Relaxed point defects in WCo5 (P63/mmc)

Each is one defect in a periodic cell, named by the atoms that it adds and removes. Nearby atoms may have rearranged, and its site needn't be the most stable one. Unless it was free, the lattice is the bulk crystal's, which may come from another functional.

One interstitial H atom (Co60HW12, net moment 61.8 μB), relaxed in r2SCAN with the lattice free:
73
Lattice="-7.5465 -4.357 0 7.5465 -4.357 0 0 0 12.2652" pbc="T T T"
Co 0.002 -7.28 1.02
Co -3.754 -5.074 1.021
Co -1.274 -5.074 1.021
Co 1.277 -5.074 1.021
Co 3.757 -5.074 1.021
W -5.027 -2.905 0.96
Co -2.514 -2.926 1.021
W 0.002 -2.908 0.96
Co 2.517 -2.926 1.021
W 5.031 -2.905 0.96
Co -1.241 -0.719 1.02
Co 1.244 -0.719 1.02
Co -2.512 -5.774 3.05
Co 0.002 -5.795 3.039
Co 2.515 -5.774 3.05
Co -3.741 -3.652 3.05
Co 3.744 -3.652 3.05
Co -6.291 -3.634 3.029
Co -1.289 -3.649 3.05
Co 1.292 -3.649 3.05
Co 6.294 -3.634 3.029
Co -2.527 -1.461 3.039
Co 2.53 -1.461 3.039
Co 0.002 -1.449 3.029
H 0.002 -0.001 4.063
Co 0.002 -7.26 5.089
Co -3.757 -5.072 5.072
Co -1.274 -5.077 5.072
Co 1.277 -5.077 5.072
Co 3.76 -5.072 5.072
W -5.014 -2.897 5.14
Co -2.511 -2.924 5.072
W 0.002 -2.924 5.14
Co 2.514 -2.924 5.072
W 5.017 -2.897 5.14
Co -1.258 -0.728 5.089
Co 1.261 -0.728 5.089
W 0.002 -5.808 7.104
W -2.516 -1.455 7.104
W 2.52 -1.455 7.104
Co -2.515 -5.79 7.161
Co 2.518 -5.79 7.161
Co -6.301 -3.64 7.157
Co -3.753 -3.642 7.161
Co -1.274 -3.643 7.161
Co 1.277 -3.643 7.161
Co 3.756 -3.642 7.161
Co 6.304 -3.64 7.157
Co 0.002 -1.437 7.157
Co 0.002 -7.3 9.18
Co -3.74 -5.065 9.183
Co -1.289 -5.066 9.183
Co 1.292 -5.066 9.183
Co 3.743 -5.065 9.183
Co -5.03 -2.906 9.181
Co -2.513 -2.943 9.183
Co 0.002 -2.906 9.181
Co 2.516 -2.943 9.183
Co 5.033 -2.906 9.181
Co -1.224 -0.709 9.18
Co 1.227 -0.709 9.18
Co -2.514 -5.79 11.203
Co 2.517 -5.79 11.203
Co -6.304 -3.641 11.203
Co -3.754 -3.642 11.203
Co -1.274 -3.642 11.203
Co 1.277 -3.642 11.203
Co 3.757 -3.642 11.203
Co 6.307 -3.641 11.203
Co 0.002 -1.434 11.203
W 0.002 -5.811 11.264
W -2.514 -1.453 11.264
W 2.517 -1.453 11.264
